Relaxed structures: P41212 SiO2(100) on Pnma P2O5(100)

1 cell of SiO2(100) on 1 of P2O5(100), with [010] along [010]; the film is strained by +3.5% and −1.3% in the plane and −0.4% along its normal. The learned potential PET-MAD placed the film on the substrate, for up to three pairs of terminations. DFT then relaxed up to 6 Å on each side of the interface, with the rest of the substrate held and the rest of the film rigid, and the same atoms of each slab alone.

The strained slab of P41212 SiO2(100) alone (32 O and 16 Si atoms), relaxed in r2SCAN+rVV10:
48
Lattice="4.8876 0 0 0 7.0947 0 0 0 34.56" pbc="T T F"
O 3.492 4.319 6.924
Si 3.174 4.325 8.397
O 1.6 3.955 8.925
O 3.958 3.055 9.304
Si 0.609 2.874 9.401
O 3.518 5.62 9.372
O 1.12 1.645 10.231
Si 3.809 5.961 10.891
O 0.48 6.347 11.155
O 2.945 0.151 11.378
Si 1.393 0.548 11.407
O 3.456 4.672 11.812
O 1.077 1.211 12.837
Si 3.224 4.209 13.332
O 1.701 3.719 13.533
O 4.145 2.919 13.642
Si 0.78 2.429 13.844
O 3.548 5.473 14.282
O 0.982 1.928 15.363
Si 3.751 5.977 15.8
O 0.386 6.466 16.003
O 2.829 0.172 16.109
Si 1.306 0.662 16.312
O 3.426 4.712 16.748
O 1.106 1.164 17.83
Si 3.224 4.209 18.267
O 1.701 3.719 18.468
O 4.145 2.919 18.577
Si 0.78 2.429 18.779
O 3.548 5.473 19.217
O 0.982 1.928 20.298
Si 3.751 5.977 20.735
O 0.386 6.466 20.938
O 2.829 0.172 21.044
Si 1.306 0.662 21.247
O 3.426 4.712 21.683
O 1.097 1.107 22.786
Si 3.162 4.071 23.128
O 1.613 3.693 23.282
O 4.064 2.768 23.353
Si 0.717 2.4 23.692
O 3.575 5.173 24.265
Si 3.976 6.451 25.078
O 0.89 2.044 25.237
O 2.916 0.461 25.286
O 0.565 6.564 25.543
Si 1.484 0.808 26.154
O 1.637 0.864 27.657

The interface (72 O, 16 P and 16 Si atoms), relaxed in r2SCAN+rVV10:
104
Lattice="4.8876 0 0 0 7.0947 0 0 0 50.4" pbc="T T F"
O 3.651 6.561 6.687
P 3.666 5.934 7.981
O 0.006 4.971 8.263
O 2.451 4.96 8.279
O 3.665 2.228 8.387
P 1.223 4.912 9.27
O 3.667 6.874 9.265
P 3.665 1.339 9.523
O 1.217 3.374 9.621
O 1.219 5.878 10.344
O 0.008 1.429 10.514
O 2.433 1.428 10.512
P 1.22 2.371 10.831
O 3.665 4.155 11.182
O 1.221 2.894 12.188
P 3.666 4.648 12.55
O 2.451 5.58 12.898
O 4.88 5.58 12.898
O 3.666 1.127 12.981
O 3.666 3.616 13.729
P 1.222 5.626 13.878
P 3.666 2.079 14.062
O 1.222 0.069 14.211
O 0.007 2.033 15.043
O 2.437 2.033 15.043
O 1.222 4.675 14.96
P 1.222 1.107 15.383
O 3.666 6.475 15.711
O 1.222 0.62 16.753
P 3.666 5.988 17.081
O 2.451 5.062 17.421
O 4.88 5.062 17.421
O 3.666 2.42 17.504
O 3.666 7.026 18.252
P 1.222 5.016 18.401
P 3.666 1.468 18.585
O 1.222 3.479 18.734
O 1.222 5.967 19.483
O 0.007 1.515 19.566
O 2.437 1.515 19.566
P 1.222 2.443 19.912
O 3.683 4.207 20.268
O 1.224 2.934 21.281
P 3.704 4.606 21.665
O 3.65 1.127 22.011
O 0.065 5.488 22.041
O 2.497 5.564 22.037
O 3.661 3.579 22.809
P 1.282 5.718 22.979
O 1.16 0.138 23.202
P 3.658 2.004 23.157
O 0.017 2.091 24.099
O 2.392 2.115 24.085
O 1.302 4.777 24.145
P 1.228 1.124 24.459
O 3.453 6.836 24.527
O 1.121 0.592 25.787
Si 1.099 4.638 25.895
Si 3.504 6.307 26.018
O 4.471 4.98 26.087
O 1.409 3.15 26.404
O 2.146 5.59 26.55
O 3.843 0.187 27.245
Si 1.696 2.828 27.996
O 3.259 2.527 28.232
Si 4.141 1.179 28.445
O 0.819 1.571 28.474
O 1.236 4.141 28.813
O 3.778 0.537 29.874
Si 1.006 4.619 30.337
O 4.37 5.109 30.538
O 1.927 5.909 30.647
Si 3.45 6.399 30.849
O 1.33 3.356 31.287
O 3.652 6.9 32.368
Si 1.533 2.851 32.805
O 3.056 2.362 33.008
O 0.611 1.562 33.114
Si 3.976 1.072 33.317
O 1.208 4.117 33.753
O 3.776 0.569 34.836
Si 1.006 4.619 35.272
O 4.37 5.109 35.473
O 1.927 5.909 35.582
Si 3.45 6.399 35.784
O 1.33 3.356 36.222
O 3.652 6.9 37.303
Si 1.533 2.851 37.74
O 3.056 2.362 37.943
O 0.611 1.562 38.049
Si 3.976 1.072 38.252
O 1.208 4.117 38.688
O 3.785 0.568 39.789
Si 1 4.594 40.213
O 4.351 5.077 40.398
O 1.895 5.92 40.494
Si 3.424 6.351 40.682
O 1.36 3.33 41.127
O 3.662 6.929 42.208
Si 4.126 1.289 42.6
O 3.123 2.451 42.817
Si 1.558 3.07 42.753
O 0.749 1.558 42.877
O 1.191 4.196 43.704

The strained slab of P41212 SiO2(100) alone (32 O and 16 Si atoms), relaxed in r2SCAN+rVV10:
48
Lattice="4.8876 0 0 0 7.0947 0 0 0 32" pbc="T T F"
O 3.903 0.724 6.707
O 4.317 5.134 7.413
O 1.949 5.997 7.422
Si 0.941 4.843 7.624
Si 3.499 6.632 7.566
O 1.387 3.397 8.059
O 3.631 6.837 9.211
Si 1.597 2.8 9.577
O 3.12 2.359 9.787
O 0.665 1.526 9.854
Si 4.021 1.04 10.071
O 1.239 4.103 10.485
O 3.844 0.591 11.616
Si 1.053 4.619 12.013
O 4.418 5.109 12.215
O 1.975 5.909 12.324
Si 3.497 6.399 12.525
O 1.378 3.356 12.964
O 3.699 6.9 14.045
Si 1.581 2.851 14.482
O 3.103 2.362 14.684
O 0.659 1.562 14.791
Si 4.024 1.072 14.993
O 1.256 4.117 15.43
O 3.824 0.569 16.512
Si 1.053 4.619 16.948
O 4.418 5.109 17.15
O 1.975 5.909 17.259
Si 3.497 6.399 17.461
O 1.378 3.356 17.899
O 3.699 6.9 18.98
Si 1.581 2.851 19.417
O 3.103 2.362 19.619
O 0.659 1.562 19.726
Si 4.024 1.072 19.928
O 1.256 4.117 20.365
O 3.832 0.568 21.465
Si 1.047 4.594 21.89
O 4.399 5.077 22.075
O 1.942 5.92 22.171
Si 3.472 6.351 22.359
O 1.408 3.33 22.804
O 3.71 6.929 23.885
Si 4.174 1.289 24.277
Si 1.605 3.07 24.43
O 3.17 2.451 24.494
O 0.796 1.558 24.554
O 1.238 4.196 25.381
